Relaxed structures: P-3m1 ZrS2(0001) on P21/c La2SiO5(10-1)

12 cells of ZrS2(0001) on 2 of La2SiO5(10-1), with [11-20] along [010]; the film is strained by +2.0% and +1.3% in the plane and −0.8% along its normal. The learned potential PET-MAD placed the film on the substrate, for up to three pairs of terminations. DFT then relaxed up to 6 Å on each side of the interface, with the rest of the substrate held and the rest of the film rigid, and the same atoms of each slab alone.

The interface (48 La, 120 O, 96 S, 24 Si and 48 Zr atoms), relaxed in r2SCAN+rVV10:
336
Lattice="7.5015 0 0 0 19.363 0 0 0 53.76" pbc="T T F"
O 0.63 5.784 6.637
O 0.63 15.466 6.637
O 3.933 2.327 6.912
O 3.933 12.009 6.912
O 2.765 9.475 7.064
O 2.765 19.157 7.064
O 5.666 4.455 7.189
O 5.666 14.136 7.189
O 6.577 9.468 7.291
O 6.577 19.149 7.291
La 2.704 4.431 7.478
La 2.704 14.112 7.478
La 0.912 8.067 7.558
La 0.912 17.749 7.558
Si 6.987 5.23 7.678
Si 6.987 14.911 7.678
Si 3.107 1.221 7.771
Si 3.107 10.903 7.771
La 6.189 2.09 7.954
La 4.736 8.185 7.972
La 6.189 11.771 7.954
La 4.736 17.867 7.972
O 2.886 6.65 8.258
O 2.886 16.331 8.258
O 1.835 1.996 8.373
O 1.835 11.678 8.373
O 6.573 6.587 8.529
O 6.573 16.269 8.529
O 0.354 4.16 8.584
O 0.354 13.842 8.584
O 4.261 0.769 8.89
O 4.261 10.451 8.89
O 3.221 4.271 9.759
O 3.221 13.953 9.759
O 7.186 0.875 10.059
O 0.989 8.155 10.058
O 7.186 10.556 10.059
O 0.989 17.836 10.058
O 5.615 2.994 10.226
O 5.615 12.675 10.226
O 4.704 7.979 10.315
O 4.704 17.66 10.315
La 1.105 2.954 10.57
La 1.105 12.635 10.57
La 2.807 6.578 10.702
La 2.807 16.26 10.702
Si 4.332 3.73 10.851
Si 0.565 9.488 10.923
Si 4.332 13.412 10.851
Si 0.565 19.169 10.923
La 6.574 6.623 11.061
La 6.574 16.304 11.061
La 4.902 0.577 11.193
La 4.902 10.259 11.193
O 0.968 5.253 11.469
O 0.968 14.934 11.469
O 1.84 0.545 11.554
O 1.84 10.227 11.554
O 4.744 5.077 11.683
O 4.744 14.759 11.683
O 3.47 2.673 11.753
O 3.47 12.355 11.753
O 6.971 8.917 12.012
O 6.971 18.598 12.012
O 0.531 2.815 12.949
O 0.531 12.496 12.949
O 4.032 9.059 13.208
O 4.032 18.74 13.208
O 2.757 6.654 13.278
O 2.757 16.336 13.278
O 5.646 1.493 13.413
O 5.646 11.175 13.413
O 6.553 6.493 13.495
O 6.553 16.174 13.495
La 2.596 1.499 13.783
La 2.596 11.18 13.783
La 0.935 5.102 13.896
La 0.935 14.784 13.896
Si 6.917 2.261 14.029
Si 6.917 11.942 14.029
Si 3.166 8.004 14.116
Si 3.166 17.686 14.116
La 4.686 5.163 14.249
La 4.686 14.844 14.249
La 6.347 8.767 14.362
La 6.347 18.448 14.362
O 2.802 3.772 14.65
O 1.895 8.772 14.732
O 2.802 13.454 14.65
O 1.895 18.454 14.732
O 0.281 1.207 14.937
O 6.508 3.611 14.868
O 0.281 10.888 14.937
O 6.508 13.292 14.868
O 4.281 7.45 15.196
O 4.281 17.132 15.196
O 3.22 1.348 16.133
O 3.22 11.03 16.133
O 7.221 7.592 16.393
O 7.221 17.274 16.393
O 0.994 5.188 16.462
O 0.994 14.87 16.462
O 5.607 0.027 16.598
O 5.607 9.708 16.598
O 4.699 5.026 16.68
O 4.699 14.708 16.68
La 1.155 0.032 16.968
La 1.155 9.714 16.968
La 2.816 3.636 17.081
La 2.816 13.317 17.081
Si 4.335 0.795 17.214
Si 4.335 10.476 17.214
Si 0.585 6.538 17.3
Si 0.585 16.219 17.3
La 6.566 3.697 17.434
La 6.566 13.378 17.434
La 4.905 7.3 17.547
La 4.905 16.982 17.547
O 0.948 2.306 17.834
O 0.948 11.987 17.834
O 1.856 7.306 17.917
O 1.856 16.987 17.917
O 4.744 2.144 18.052
O 3.47 9.422 18.122
O 4.744 11.826 18.052
O 3.47 19.103 18.122
O 6.971 5.984 18.381
O 6.971 15.665 18.381
O 0.531 9.563 19.318
O 0.531 19.245 19.318
O 4.021 6.109 19.587
O 4.029 15.79 19.559
O 2.781 3.697 19.677
O 2.776 13.38 19.662
O 5.649 8.238 19.792
O 5.651 17.923 19.796
O 6.553 3.538 19.871
O 6.556 13.216 19.864
La 2.593 8.216 20.141
La 2.599 17.902 20.131
La 0.936 2.161 20.272
La 0.935 11.84 20.266
Si 6.932 8.986 20.406
Si 6.935 18.669 20.41
Si 3.169 5.059 20.501
Si 3.178 14.742 20.475
La 4.698 2.224 20.637
La 4.697 11.901 20.622
La 6.394 15.524 20.744
La 6.389 5.842 20.76
O 2.819 0.812 21.032
O 2.819 10.491 21.033
O 1.886 5.8 21.123
O 1.904 15.496 21.099
O 6.518 0.637 21.288
O 0.315 7.912 21.267
O 6.512 10.322 21.272
O 0.325 17.593 21.261
O 4.288 4.529 21.595
O 4.303 14.209 21.557
O 3.274 17.708 22.44
O 3.261 8.017 22.457
O 7.161 4.634 22.744
O 7.214 14.339 22.723
O 0.972 2.218 22.803
O 0.947 11.891 22.796
O 5.696 6.776 23.012
O 5.709 16.466 22.985
O 4.615 2.138 23.097
O 4.639 11.821 23.085
La 2.787 0.608 23.38
La 1.307 6.72 23.392
La 2.792 10.299 23.384
La 1.313 16.402 23.354
Si 0.528 3.567 23.645
Si 4.407 7.563 23.576
Si 0.56 13.262 23.631
Si 4.417 17.241 23.556
La 6.595 0.721 23.802
La 6.601 10.428 23.779
La 4.826 14.06 23.843
La 4.819 4.371 23.875
O 0.933 9.027 24.038
O 0.937 18.676 24.03
O 1.903 14.003 24.126
O 1.817 4.361 24.193
O 4.755 9.001 24.271
O 4.75 18.66 24.289
O 3.58 16.136 24.414
O 3.572 6.478 24.461
O 6.877 2.984 24.666
O 6.92 12.753 24.698
S 1.318 1.237 26.967
S 5.062 1.264 27.001
S 3.227 4.426 27.025
S 1.292 7.655 27.028
S 6.925 10.827 27.025
S 3.192 10.904 27.002
S 1.347 14.163 27.017
S 5.008 14.162 27.01
S 3.168 17.375 27.037
S 6.932 17.366 26.983
S 6.923 4.483 27.085
S 5.107 7.671 27.075
Zr 6.955 13.084 28.296
Zr 3.176 0.15 28.407
Zr 6.945 0.157 28.393
Zr 1.318 3.4 28.42
Zr 3.205 6.605 28.38
Zr 1.314 9.804 28.426
Zr 1.307 16.293 28.436
Zr 5.043 16.332 28.431
Zr 5.075 3.392 28.513
Zr 6.939 6.599 28.521
Zr 5.063 9.817 28.48
Zr 3.156 13.059 28.471
S 6.97 2.287 29.843
S 3.175 8.747 29.845
S 1.269 11.987 29.803
S 5.084 12.016 29.808
S 6.91 15.194 29.8
S 1.292 18.468 29.832
S 5.072 18.472 29.825
S 3.174 2.293 29.851
S 1.361 5.519 29.858
S 5.04 5.542 29.898
S 6.956 8.782 29.894
S 3.187 15.229 29.853
S 1.311 1.236 32.833
S 5.062 1.236 32.833
S 3.186 4.463 32.833
S 6.937 4.463 32.833
S 1.311 7.69 32.833
S 5.062 7.69 32.833
S 3.186 10.917 32.833
S 6.937 10.917 32.833
S 1.311 14.144 32.833
S 5.062 14.144 32.833
S 3.186 17.372 32.833
S 6.937 17.372 32.833
Zr 3.186 0.163 34.247
Zr 6.937 0.163 34.247
Zr 1.311 3.39 34.247
Zr 5.062 3.39 34.247
Zr 3.186 6.617 34.247
Zr 6.937 6.617 34.247
Zr 1.311 9.844 34.247
Zr 5.062 9.844 34.247
Zr 3.186 13.071 34.247
Zr 6.937 13.071 34.247
Zr 1.311 16.298 34.247
Zr 5.062 16.298 34.247
S 3.186 2.317 35.662
S 6.937 2.317 35.662
S 1.311 5.544 35.662
S 5.062 5.544 35.662
S 3.186 8.771 35.662
S 6.937 8.771 35.662
S 1.311 11.998 35.662
S 5.062 11.998 35.662
S 3.186 15.226 35.662
S 6.937 15.226 35.662
S 1.311 18.453 35.662
S 5.062 18.453 35.662
S 1.311 1.236 38.641
S 5.062 1.236 38.641
S 3.186 4.463 38.641
S 6.937 4.463 38.641
S 1.311 7.69 38.641
S 5.062 7.69 38.641
S 3.186 10.917 38.641
S 6.937 10.917 38.641
S 1.311 14.144 38.641
S 5.062 14.144 38.641
S 3.186 17.372 38.641
S 6.937 17.372 38.641
Zr 3.186 0.163 40.056
Zr 6.937 0.163 40.056
Zr 1.311 3.39 40.056
Zr 5.062 3.39 40.056
Zr 3.186 6.617 40.056
Zr 6.937 6.617 40.056
Zr 1.311 9.844 40.056
Zr 5.062 9.844 40.056
Zr 3.186 13.071 40.056
Zr 6.937 13.071 40.056
Zr 1.311 16.298 40.056
Zr 5.062 16.298 40.056
S 3.186 2.317 41.47
S 6.937 2.317 41.47
S 1.311 5.544 41.47
S 5.062 5.544 41.47
S 3.186 8.771 41.47
S 6.937 8.771 41.47
S 1.311 11.998 41.47
S 5.062 11.998 41.47
S 3.186 15.226 41.47
S 6.937 15.226 41.47
S 1.311 18.453 41.47
S 5.062 18.453 41.47
S 1.307 1.25 44.395
S 5.058 1.25 44.395
S 3.183 4.477 44.395
S 6.933 4.477 44.395
S 1.307 7.704 44.395
S 5.058 7.704 44.395
S 3.183 10.931 44.395
S 6.933 10.931 44.395
S 1.307 14.159 44.395
S 5.058 14.159 44.395
S 3.183 17.386 44.395
S 6.933 17.386 44.395
Zr 3.181 0.184 45.806
Zr 6.931 0.184 45.806
Zr 1.305 3.412 45.806
Zr 5.056 3.412 45.806
Zr 3.181 6.639 45.806
Zr 6.931 6.639 45.806
Zr 1.305 9.866 45.806
Zr 5.056 9.866 45.806
Zr 3.181 13.093 45.806
Zr 6.931 13.093 45.806
Zr 1.305 16.32 45.806
Zr 5.056 16.32 45.806
S 3.187 2.331 47.218
S 6.938 2.331 47.218
S 1.311 5.558 47.218
S 5.062 5.558 47.218
S 3.187 8.785 47.218
S 6.938 8.785 47.218
S 1.311 12.013 47.218
S 5.062 12.013 47.218
S 3.187 15.24 47.218
S 6.938 15.24 47.218
S 1.311 18.467 47.218
S 5.062 18.467 47.218

The strained slab of P-3m1 ZrS2(0001) alone (96 S and 48 Zr atoms), relaxed in r2SCAN+rVV10:
144
Lattice="7.5015 0 0 0 19.363 0 0 0 33.6" pbc="T T F"
S 1.29 1.216 6.733
S 5.041 1.216 6.733
S 3.166 4.443 6.733
S 6.917 4.443 6.733
S 1.29 7.671 6.733
S 5.041 7.671 6.733
S 3.166 10.898 6.733
S 6.917 10.898 6.733
S 1.29 14.125 6.733
S 5.041 14.125 6.733
S 3.166 17.352 6.733
S 6.917 17.352 6.733
Zr 3.165 0.141 8.144
Zr 6.915 0.141 8.144
Zr 1.289 3.368 8.144
Zr 5.04 3.368 8.144
Zr 3.165 6.596 8.144
Zr 6.915 6.596 8.144
Zr 1.289 9.823 8.144
Zr 5.04 9.823 8.144
Zr 3.165 13.05 8.144
Zr 6.915 13.05 8.144
Zr 1.289 16.277 8.144
Zr 5.04 16.277 8.144
S 3.166 2.3 9.553
S 6.916 2.3 9.553
S 1.29 5.527 9.553
S 5.041 5.527 9.553
S 3.166 8.754 9.553
S 6.916 8.754 9.553
S 1.29 11.982 9.553
S 5.041 11.982 9.553
S 3.166 15.209 9.553
S 6.916 15.209 9.553
S 1.29 18.436 9.553
S 5.041 18.436 9.553
S 1.292 1.234 12.482
S 5.043 1.234 12.482
S 3.168 4.462 12.482
S 6.918 4.462 12.482
S 1.292 7.689 12.482
S 5.043 7.689 12.482
S 3.168 10.916 12.482
S 6.918 10.916 12.482
S 1.292 14.143 12.482
S 5.043 14.143 12.482
S 3.168 17.37 12.482
S 6.918 17.37 12.482
Zr 3.168 0.161 13.896
Zr 6.918 0.161 13.896
Zr 1.292 3.389 13.896
Zr 5.043 3.389 13.896
Zr 3.168 6.616 13.896
Zr 6.918 6.616 13.896
Zr 1.292 9.843 13.896
Zr 5.043 9.843 13.896
Zr 3.168 13.07 13.896
Zr 6.918 13.07 13.896
Zr 1.292 16.297 13.896
Zr 5.043 16.297 13.896
S 3.168 2.316 15.311
S 6.918 2.316 15.311
S 1.292 5.543 15.311
S 5.043 5.543 15.311
S 3.168 8.77 15.311
S 6.918 8.77 15.311
S 1.292 11.997 15.311
S 5.043 11.997 15.311
S 3.168 15.224 15.311
S 6.918 15.224 15.311
S 1.292 18.451 15.311
S 5.043 18.451 15.311
S 1.292 1.234 18.291
S 5.043 1.234 18.291
S 3.168 4.462 18.291
S 6.918 4.462 18.291
S 1.292 7.689 18.291
S 5.043 7.689 18.291
S 3.168 10.916 18.291
S 6.918 10.916 18.291
S 1.292 14.143 18.291
S 5.043 14.143 18.291
S 3.168 17.37 18.291
S 6.918 17.37 18.291
Zr 3.168 0.161 19.705
Zr 6.918 0.161 19.705
Zr 1.292 3.389 19.705
Zr 5.043 3.389 19.705
Zr 3.168 6.616 19.705
Zr 6.918 6.616 19.705
Zr 1.292 9.843 19.705
Zr 5.043 9.843 19.705
Zr 3.168 13.07 19.705
Zr 6.918 13.07 19.705
Zr 1.292 16.297 19.705
Zr 5.043 16.297 19.705
S 3.168 2.316 21.119
S 6.918 2.316 21.119
S 1.292 5.543 21.119
S 5.043 5.543 21.119
S 3.168 8.77 21.119
S 6.918 8.77 21.119
S 1.292 11.997 21.119
S 5.043 11.997 21.119
S 3.168 15.224 21.119
S 6.918 15.224 21.119
S 1.292 18.451 21.119
S 5.043 18.451 21.119
S 1.288 1.249 24.044
S 5.039 1.249 24.044
S 3.164 4.476 24.044
S 6.915 4.476 24.044
S 1.288 7.703 24.044
S 5.039 7.703 24.044
S 3.164 10.93 24.044
S 6.915 10.93 24.044
S 1.288 14.157 24.044
S 5.039 14.157 24.044
S 3.164 17.384 24.044
S 6.915 17.384 24.044
Zr 3.162 0.183 25.456
Zr 6.913 0.183 25.456
Zr 1.287 3.41 25.456
Zr 5.037 3.41 25.456
Zr 3.162 6.637 25.456
Zr 6.913 6.637 25.456
Zr 1.287 9.865 25.456
Zr 5.037 9.865 25.456
Zr 3.162 13.092 25.456
Zr 6.913 13.092 25.456
Zr 1.287 16.319 25.456
Zr 5.037 16.319 25.456
S 3.168 2.33 26.867
S 6.919 2.33 26.867
S 1.293 5.557 26.867
S 5.043 5.557 26.867
S 3.168 8.784 26.867
S 6.919 8.784 26.867
S 1.293 12.011 26.867
S 5.043 12.011 26.867
S 3.168 15.238 26.867
S 6.919 15.238 26.867
S 1.293 18.465 26.867
S 5.043 18.465 26.867
